Relaxed surfaces of Zr9Be8Si8PbBi (P3m1)

Miller indices refer to the conventional cell with roughly a = 3.7 Å, c = 36.0 Å. A slab's termination, or an adsorbate's site, needn't be the most stable one. Unless it was free, the lattice is the bulk crystal's, which may come from another functional.

A (10-13) slab (32 Be, 4 Bi, 4 Pb, 32 Si and 36 Zr atoms), relaxed in r2SCAN with the first 40 atoms held:
108
Lattice="3.7212 0 0 1.8606 37.3738 0 0 0 27.3522" pbc="T T F"
Be 1.861 1.637 11.45
Zr 1.861 18.448 11.504
Be 1.861 35.235 11.551
Zr 3.721 7.167 11.819
Si 1.861 27.675 11.751
Si 3.721 23.896 11.851
Zr 3.721 33.206 12.12
Si 1.861 5.142 12.389
Zr 1.861 21.87 12.42
Si 3.721 1.361 12.488
Zr 3.721 10.57 12.73
Be 1.861 31.176 12.688
Be 3.721 27.4 12.789
Bi 1.861 15.662 12.982
Si 3.721 19.829 12.986
Zr 3.721 36.707 13.057
Be 1.861 8.646 13.327
Be 3.721 4.861 13.425
Zr 1.861 25.368 13.357
Si 1.861 34.679 13.626
Si 3.721 30.899 13.726
Be 3.721 23.339 13.926
Zr 1.861 2.835 13.995
Be 1.861 19.567 14.028
Zr 1.861 28.87 14.295
Si 3.721 8.368 14.365
Pb 1.861 12.573 14.379
Be 3.721 0.804 14.563
Zr 3.721 17.614 14.617
Be 3.721 34.401 14.664
Zr 1.861 6.333 14.932
Si 3.721 26.841 14.864
Si 1.861 23.063 14.964
Zr 1.861 32.372 15.233
Si 3.721 4.308 15.502
Zr 3.721 21.037 15.533
Si 1.861 0.528 15.601
Zr 1.861 9.736 15.843
Be 3.721 30.343 15.801
Be 1.861 26.566 15.902
Si 3.721 32.507 7.506
Be 1.861 21.293 7.743
Be 3.722 25.981 7.905
Zr 1.86 4.386 7.981
Si 3.721 9.962 8.136
Zr 1.861 30.538 8.173
Be 3.721 2.602 8.274
Zr 3.722 19.519 8.387
Si 3.721 28.377 8.445
Be 3.722 36.123 8.397
Pb 1.862 14.274 8.609
Si 1.862 24.894 8.61
Zr 1.86 8.058 8.808
Zr 1.861 33.968 9.013
Si 1.86 2.016 9.229
Si 3.721 5.991 9.154
Zr 3.722 22.787 9.337
Bi 3.72 16.758 9.484
Zr 1.86 11.305 9.592
Be 1.861 28.258 9.648
Be 3.721 31.991 9.594
Si 1.861 20.781 9.871
Zr 3.722 0.096 10.041
Be 3.721 9.473 10.244
Be 1.861 5.684 10.299
Zr 3.721 26.216 10.385
Si 3.721 35.461 10.475
Si 1.861 31.719 10.629
Be 1.861 24.235 10.748
Zr 3.721 3.667 10.868
Be 3.722 20.428 10.913
Zr 3.721 29.675 11.159
Si 1.86 9.192 11.272
Pb 3.722 13.386 11.258
Si 1.861 19.002 16.082
Bi 3.722 14.817 16.205
Zr 1.861 35.904 16.194
Be 3.721 7.787 16.432
Zr 3.721 24.539 16.481
Be 1.861 3.977 16.609
Si 3.721 33.859 16.724
Si 1.86 30.117 16.878
Zr 3.721 1.991 16.967
Be 1.861 22.524 17.048
Be 3.721 18.753 17.119
Zr 3.721 28.109 17.31
Si 1.86 7.44 17.473
Pb 3.724 11.588 17.677
Be 3.721 37.322 17.704
Zr 1.861 16.912 17.816
Be 1.86 33.588 17.759
Zr 3.72 5.446 18.018
Si 1.861 26.193 18.124
Si 3.721 22.229 18.194
Zr 3.721 31.61 18.34
Zr 1.861 20.18 18.538
Si 1.86 3.319 18.74
Bi 1.861 14.064 18.778
Zr 3.721 8.77 18.902
Si 1.86 37.205 18.908
Be 1.86 29.453 18.955
Be 3.721 25.61 19.078
Si 3.721 18.291 19.237
Zr 3.721 35.043 19.178
Be 3.72 2.234 19.446
Zr 1.861 23.824 19.37
Be 1.86 7.023 19.613
Si 1.86 33.072 19.846

A (01-12) slab (32 Be, 4 Bi, 4 Pb, 32 Si and 36 Zr atoms), relaxed in r2SCAN with the first 66 atoms held:
108
Lattice="3.7212 0 0 0 36.6725 0 0 0 31.0944" pbc="T T F"
Si 1.861 6.296 11.947
Zr 0 11.835 12.05
Be 0 24.567 11.959
Pb 1.861 17.816 12.073
Zr 1.861 30.101 12.062
Be 0 35.643 12.164
Be 1.861 2.729 12.584
Zr 0 8.27 12.686
Bi 0 20.587 12.67
Zr 1.861 26.536 12.699
Be 1.861 13.814 12.788
Si 0 32.075 12.801
Si 1.861 35.832 13.221
Zr 0 4.701 13.323
Zr 1.861 23.048 13.321
Si 1.861 10.243 13.425
Be 0 28.506 13.438
Si 0 14.003 13.845
Be 1.861 32.266 13.858
Zr 0 1.133 13.96
Be 1.861 6.672 14.063
Si 0 24.928 14.077
Be 0 10.429 14.483
Si 1.861 28.696 14.496
Zr 1.861 15.869 14.603
Zr 0 34.237 14.597
Si 1.861 3.107 14.699
Si 0 6.862 15.12
Be 1.861 25.133 15.132
Zr 1.861 12.402 15.222
Pb 0 18.383 15.245
Zr 0 30.668 15.235
Be 1.861 36.209 15.337
Be 0 3.296 15.757
Bi 1.861 21.153 15.842
Zr 1.861 8.837 15.859
Zr 0 27.103 15.871
Be 0 14.381 15.96
Si 1.861 32.641 15.974
Si 0 36.398 16.394
Zr 1.861 5.268 16.496
Zr 0 23.615 16.494
Si 0 10.81 16.598
Be 1.861 29.072 16.611
Si 1.861 14.57 17.017
Be 0 32.833 17.031
Zr 1.861 1.7 17.133
Be 0 7.238 17.235
Si 1.861 25.495 17.249
Be 1.861 10.995 17.656
Si 0 29.262 17.668
Zr 0 16.436 17.775
Zr 1.861 34.803 17.77
Si 0 3.673 17.872
Si 1.861 7.429 18.292
Be 0 25.699 18.304
Zr 0 12.968 18.395
Pb 1.861 18.949 18.418
Zr 1.861 31.234 18.407
Be 0 0.103 18.509
Be 1.861 3.862 18.929
Zr 0 9.403 19.031
Bi 0 21.72 19.015
Zr 1.861 27.669 19.044
Be 1.861 14.947 19.132
Si 0 33.207 19.146
Si 0 12.874 7.528
Be 0 9.289 8.05
Zr 1.861 14.674 8.39
Si 0 5.714 8.766
Zr 1.861 11.269 8.89
Pb 0 17.323 9.135
Be 0 2.149 9.327
Zr 1.861 7.657 9.535
Be 0 13.173 9.653
Si 0 35.256 10.042
Zr 1.861 4.168 10.163
Si 0 9.644 10.206
Be 0 31.729 10.631
Si 1.861 13.376 10.701
Zr 1.861 0.528 10.808
Be 0 6.1 10.889
Be 1.861 9.844 11.303
Si 0 28.132 11.318
Zr 0 15.247 11.432
Si 0 2.526 11.478
Zr 1.861 33.713 11.455
Si 1.861 0.308 19.614
Zr 0 5.793 19.64
Zr 1.861 24.22 19.68
Si 1.861 11.374 19.776
Be 0 29.67 19.781
Be 1.861 33.411 20.204
Zr 0 2.303 20.285
Si 0 26.11 20.408
Be 1.861 7.78 20.46
Si 1.861 29.881 20.876
Zr 0 35.339 20.926
Si 1.861 4.247 21.051
Be 1.861 26.363 21.46
Zr 0 31.858 21.562
Be 1.861 0.678 21.766
Bi 1.861 22.44 22.229
Zr 0 28.273 22.177
Si 1.861 33.799 22.328
Zr 0 24.907 22.796
Be 1.861 30.206 23.041
Si 1.861 26.753 23.583

A (10-12) slab (32 Be, 4 Bi, 4 Pb, 32 Si and 36 Zr atoms), relaxed in r2SCAN with the first 74 atoms held:
108
Lattice="3.7212 0 0 0 36.6725 0 0 0 32.5165" pbc="T T F"
Be 0 7.408 12.031
Si 1.861 25.675 12.019
Zr 1.861 1.869 12.134
Zr 0 20.216 12.136
Be 0 33 12.235
Si 0 10.982 12.67
Be 1.861 29.245 12.656
Zr 1.861 5.438 12.771
Zr 0 23.704 12.758
Si 0 36.569 12.873
Si 1.861 32.811 13.293
Zr 1.861 9.003 13.407
Zr 0 27.269 13.395
Be 0 3.462 13.509
Si 1.861 21.719 13.495
Bi 0 17.566 13.845
Be 1.861 36.381 13.93
Zr 1.861 12.471 14.027
Zr 0 30.838 14.032
Si 0 7.034 14.147
Be 1.861 25.296 14.134
Si 1.861 3.275 14.567
Be 0 21.546 14.555
Zr 0 34.408 14.669
Be 0 10.605 14.785
Si 1.861 28.865 14.771
Be 1.861 6.842 15.204
Si 0 25.108 15.191
Zr 0 1.303 15.306
Zr 1.861 19.65 15.308
Be 1.861 32.433 15.408
Pb 0 14.607 15.499
Si 1.861 10.416 15.842
Be 0 28.679 15.829
Zr 0 4.872 15.943
Zr 1.861 23.138 15.931
Si 1.861 36.003 16.045
Si 0 32.245 16.466
Zr 0 8.437 16.58
Zr 1.861 26.703 16.567
Be 1.861 2.896 16.682
Si 0 21.152 16.668
Bi 1.861 17 17.017
Be 0 35.814 17.103
Zr 0 11.905 17.199
Zr 1.861 30.272 17.205
Si 1.861 6.467 17.319
Be 0 24.73 17.306
Si 0 2.709 17.74
Be 1.861 20.979 17.728
Zr 1.861 33.841 17.842
Si 0 28.299 17.943
Be 1.861 10.038 17.957
Be 0 6.275 18.376
Si 1.861 24.542 18.364
Zr 1.861 0.737 18.479
Zr 0 19.084 18.481
Be 0 31.867 18.58
Pb 1.861 14.041 18.672
Si 0 9.85 19.015
Be 1.861 28.113 19.001
Zr 1.861 4.306 19.116
Zr 0 22.572 19.103
Si 0 35.437 19.218
Si 1.861 31.678 19.638
Zr 0 26.137 19.74
Zr 1.861 7.87 19.752
Si 1.861 20.586 19.84
Be 0 2.329 19.854
Be 1.861 35.248 20.275
Zr 1.861 11.338 20.371
Zr 0 29.705 20.377
Si 0 5.901 20.492
Be 1.861 24.163 20.479
Be 0 22.702 8.179
Bi 0 18.531 8.644
Si 0 26.279 8.842
Zr 1.861 20.86 9.088
Be 0 29.827 9.403
Zr 1.861 24.363 9.615
Si 0 33.392 10.115
Zr 1.861 27.813 10.24
Si 0 22.416 10.329
Be 0 0.238 10.701
Zr 1.861 31.445 10.881
Be 0 25.889 10.967
Bi 1.861 17.862 11.078
Si 0 3.837 11.387
Be 1.861 22.145 11.398
Zr 1.861 34.931 11.527
Si 0 29.453 11.554
Si 1.861 2.122 20.957
Zr 0 33.317 20.985
Be 0 9.435 21.11
Si 1.861 27.735 21.124
Pb 0 13.881 21.401
Be 1.861 5.691 21.545
Zr 0 0.133 21.631
Be 1.861 31.335 21.808
Si 1.861 9.178 22.178
Zr 0 3.766 22.267
Si 1.861 34.857 22.396
Zr 0 7.224 22.905
Be 1.861 1.759 23.11
Zr 0 10.727 23.379
Si 1.861 5.298 23.668
Pb 1.861 13.113 23.833
Be 1.861 8.922 24.345

A (01-13) slab (32 Be, 4 Bi, 4 Pb, 32 Si and 36 Zr atoms), relaxed in r2SCAN with the first 40 atoms held:
108
Lattice="3.7212 0 0 -1.8606 37.3738 0 0 0 27.3938" pbc="T T F"
Zr 0 10.502 11.524
Be 0 27.23 11.493
Be 1.861 31.012 11.592
Si 0 1.196 11.792
Zr 1.861 21.782 11.839
Si 1.861 4.974 11.892
Be 1.861 12.536 12.091
Zr 0 33.038 12.161
Si 0 23.72 12.433
Zr 0 7.004 12.461
Si 1.861 27.509 12.53
Be 1.861 35.067 12.73
Be 1.861 1.474 12.83
Si 1.861 9.032 13.03
Si 0 12.814 13.129
Zr 0 29.536 13.099
Zr 0 3.502 13.399
Be 1.861 24.013 13.466
Zr 1.861 14.738 13.726
Si 1.861 31.565 13.668
Si 0 35.345 13.768
Be 1.861 5.528 13.968
Zr 0 26.038 14.036
Be 0 9.307 14.068
Pb 0 17.297 14.153
Zr 0 0.001 14.336
Bi 1.861 20.108 14.512
Zr 1.861 11.335 14.637
Be 1.861 28.063 14.606
Be 0 31.846 14.705
Si 1.861 2.029 14.905
Si 0 5.807 15.005
Zr 0 22.616 14.952
Be 0 13.37 15.204
Zr 1.861 33.872 15.274
Si 1.861 24.553 15.546
Zr 1.861 7.837 15.574
Si 0 28.342 15.643
Be 0 35.9 15.843
Be 0 2.307 15.943
Si 0 33.74 7.547
Be 0 7.681 7.79
Zr 1.859 13.266 7.835
Pb -0.002 15.71 7.814
Be 1.861 2.904 7.944
Zr 0 24.472 8.016
Zr 1.86 35.711 8.216
Bi 1.86 18.596 8.305
Be 1.861 26.269 8.309
Be 0 30.114 8.439
Si 1.861 0.498 8.486
Zr 1.86 9.628 8.499
Si 0 3.985 8.651
Be 0 11.631 8.855
Zr 0 20.977 8.982
Zr 1.861 32.276 9.051
Si 1.86 22.915 9.226
Si 0 26.856 9.261
Zr 1.86 6.127 9.371
Be 0 34.255 9.634
Be 0 0.618 9.688
Si 0 8.138 9.896
Si 1.86 11.881 10.024
Zr 1.861 28.77 10.086
Zr 1.861 2.66 10.425
Be 0 23.22 10.357
Si 0 30.782 10.516
Zr 0 13.843 10.559
Pb 1.861 16.391 10.735
Si 1.861 34.526 10.67
Be 0 4.654 10.779
Zr 1.861 25.221 10.917
Be 1.86 8.443 10.958
Zr 0 36.571 11.199
Bi 0 19.249 11.396
Si 0 9.888 16.127
Zr 1.86 30.343 16.235
Si 1.861 13.608 16.27
Zr 1.861 4.337 16.533
Be 0 24.948 16.626
Zr 0 15.538 16.795
Si 0 32.386 16.766
Si 1.861 36.132 16.919
Pb 1.861 18.132 16.983
Zr 1.86 26.909 16.993
Be 0 6.365 17.096
Be 1.861 10.174 17.159
Zr 1.861 0.767 17.352
Zr 0 12.146 17.813
Bi 0.001 21.204 17.779
Be 0 28.921 17.753
Be 1.861 32.664 17.8
Zr 1.861 23.626 18.065
Si 0 2.689 18.166
Si 1.861 6.679 18.242
Be 1.861 14.225 18.394
Zr 0 34.64 18.378
Zr 0 8.766 18.581
Si 0 25.614 18.76
Si 1.861 29.069 18.957
Be 1.861 36.796 18.996
Be 1.86 3.279 19.12
Zr 0 31.218 19.226
Si 1.861 10.646 19.259
Si 0 14.684 19.283
Zr 0 5.06 19.417
Be 1.861 26.711 19.475
Si 1.861 33.184 19.887

A (01-13) slab (32 Be, 4 Bi, 4 Pb, 32 Si and 36 Zr atoms), relaxed in r2SCAN with the first 41 atoms held:
108
Lattice="3.7212 0 0 -1.8606 37.3738 0 0 0 27.4236" pbc="T T F"
Zr 1.861 4.335 11.551
Be 0 24.847 11.618
Si 0 32.399 11.82
Zr 0 15.572 11.878
Si 1.861 36.178 11.92
Be 0 6.361 12.12
Be 1.861 10.141 12.22
Zr 1.861 26.872 12.188
Pb 1.861 18.131 12.305
Zr 1.861 0.834 12.488
Bi 0 20.942 12.664
Zr 0 12.169 12.789
Be 0 28.897 12.758
Be 1.861 32.68 12.857
Si 0 2.863 13.057
Zr 1.861 23.449 13.104
Si 1.861 6.641 13.157
Be 1.861 14.203 13.356
Zr 0 34.706 13.426
Zr 0 8.671 13.726
Si 0 25.387 13.698
Si 1.861 29.176 13.795
Be 1.861 36.734 13.995
Be 1.861 3.141 14.095
Si 1.861 10.699 14.295
Si 0 14.481 14.394
Zr 0 31.204 14.364
Zr 0 5.169 14.664
Be 1.861 25.68 14.731
Si 1.861 33.233 14.933
Zr 1.861 16.405 14.991
Si 0 37.012 15.033
Be 1.861 7.195 15.233
Be 0 10.974 15.333
Zr 0 27.706 15.301
Pb 0 18.964 15.418
Zr 0 1.668 15.601
Bi 1.861 21.775 15.777
Zr 1.861 13.003 15.902
Be 1.861 29.731 15.871
Be 0 33.513 15.97
Si 1.861 27.584 7.58
Zr 0 7.058 7.737
Be 1.861 1.525 7.822
Si 1.861 8.975 7.951
Be 1.861 34.116 7.971
Si 0 12.868 8.173
Zr 0 29.553 8.242
Zr 0 3.47 8.545
Be 1.861 23.999 8.456
Si 1.861 31.71 8.515
Si 0 35.193 8.68
Be 1.861 5.471 8.896
Zr 1.861 14.694 8.853
Be 0 9.376 8.985
Zr 0 26.149 9.096
Pb 0 17.275 9.249
Zr 1.861 37.335 9.4
Zr 1.861 11.394 9.646
Bi 1.861 20.185 9.741
Be 1.861 28.101 9.667
Be 0 31.836 9.714
Si 1.861 1.974 9.929
Si 0 5.777 10.034
Zr 0 22.69 10.016
Be 0 13.373 10.269
Si 1.861 24.625 10.54
Zr 1.861 33.869 10.455
Zr 1.861 7.83 10.599
Si 0 28.375 10.701
Be 0 35.86 10.808
Be 0 2.289 10.985
Si 0 9.896 11.124
Zr 1.861 30.406 11.23
Si 1.861 13.633 11.311
Si 1.861 3.711 16.145
Zr 0 24.286 16.25
Si 0 7.479 16.385
Be 0 15.006 16.455
Zr 1.861 35.549 16.56
Zr 1.861 9.502 16.658
Si 1.861 26.247 16.801
Si 0 29.997 16.928
Be 1.861 0.203 17.125
Be 0 4.014 17.174
Zr 1.861 31.987 17.374
Si 0 11.417 17.513
Si 1.861 15.264 17.511
Zr 1.861 5.948 17.779
Be 0 26.581 17.834
Zr 0 17.155 18.034
Si 0 33.905 18.192
Si 0 0.525 18.272
Pb 1.861 19.709 18.293
Be 0 8.674 18.421
Zr 1.861 28.559 18.39
Zr 1.861 2.618 18.604
Be 1.861 11.775 18.604
Zr 0 13.817 18.884
Bi 0 22.819 19.006
Be 0 30.643 19.018
Be 1.861 34.493 19.15
Si 0 4.537 19.268
Si 1.861 9.602 19.343
Zr 1.861 25.278 19.315
Zr 0 36.276 19.442
Be 1.861 15.807 19.597
Si 0 27.173 19.915

A (10-14) slab (32 Be, 4 Bi, 4 Pb, 32 Si and 36 Zr atoms), relaxed in r2SCAN with the first 39 atoms held:
108
Lattice="3.7212 0 0 0 38.334 0 0 0 26.9444" pbc="T T F"
Be 1.861 25.103 11.338
Si 1.861 6.006 11.363
Zr 1.861 0.163 11.558
Zr 1.861 19.34 11.562
Si 1.861 32.653 11.753
Si 0 36.429 11.961
Zr 0 11.389 12.145
Zr 0 30.585 12.155
Be 0 5.642 12.374
Si 0 24.743 12.35
Be 1.861 9.423 12.583
Si 1.861 28.517 12.557
Zr 1.861 3.577 12.777
Bi 1.861 16.444 12.809
Zr 1.861 22.677 12.753
Be 1.861 36.068 12.972
Be 0 1.506 13.178
Si 0 20.597 13.151
Zr 0 34 13.374
Si 0 9.062 13.595
Be 0 28.158 13.57
Be 1.861 31.931 13.776
Zr 1.861 6.987 13.995
Pb 1.861 13.251 13.95
Zr 1.861 26.087 13.971
Si 1.861 1.147 14.191
Be 1.861 20.251 14.168
Si 0 4.923 14.398
Be 0 24.019 14.373
Zr 0 18.256 14.597
Zr 0 37.413 14.593
Si 0 31.569 14.788
Si 1.861 35.346 14.996
Zr 1.861 10.305 15.18
Zr 1.861 29.502 15.19
Be 1.861 4.558 15.409
Si 1.861 23.659 15.385
Be 0 8.339 15.618
Si 0 27.433 15.592
Be 0 30.29 7.439
Si 0 11.129 7.519
Zr 1.861 9.137 8.025
Zr 1.861 28.319 8.03
Be 1.861 35.051 7.994
Si 1.861 3.231 8.131
Be 1.861 22.484 8.068
Si 0 7.149 8.242
Pb 1.861 15.399 8.328
Be 0 26.434 8.273
Zr 0 20.633 8.543
Zr 0 1.244 8.625
Si 0 33.913 8.614
Si 1.861 37.406 8.734
Zr 1.861 12.349 9.083
Si 1.861 25.757 9.142
Zr 1.861 31.723 9.144
Be 1.861 6.65 9.23
Bi 0 17.801 9.418
Si 0 29.662 9.514
Be 0 10.459 9.571
Zr 0 4.588 9.733
Zr 0 23.751 9.817
Be 0 37.188 9.919
Si 1.861 21.743 10.128
Be 1.861 2.567 10.17
Zr 1.861 35.085 10.486
Si 1.861 10.105 10.578
Be 1.861 29.269 10.551
Be 0 33.072 10.676
Pb 0 14.298 10.904
Zr 0 27.184 10.928
Zr 0 8.042 10.969
Be 0 21.338 11.134
Si 0 2.22 11.175
Zr 0 2.507 15.805
Zr 0 21.623 15.772
Bi 0 15.364 15.961
Be 0 34.982 16.047
Be 1.861 0.439 16.193
Si 1.861 19.546 16.171
Zr 1.861 32.905 16.434
Si 1.861 7.938 16.62
Be 1.861 27.043 16.576
Be 0 30.835 16.828
Zr 0 5.939 16.94
Zr 0 25.049 17.003
Si 0 0.086 17.228
Pb 0 12.005 17.16
Be 0 19.228 17.193
Be 1.861 23.012 17.51
Zr 1.861 36.393 17.533
Si 1.861 3.927 17.602
Zr 1.861 17.323 17.735
Si 1.861 30.422 17.947
Zr 0 28.309 18.129
Zr 0 9.11 18.167
Si 0 34.41 18.209
Be 0 3.254 18.475
Bi 1.861 14.397 18.452
Si 0 22.531 18.505
Si 1.861 26.361 18.62
Zr 1.861 1.378 18.719
Be 1.861 7.288 18.7
Zr 1.861 20.557 18.722
Be 1.861 33.743 19.103
Zr 0 31.94 19.248
Si 0 18.583 19.26
Be 0 37.682 19.271
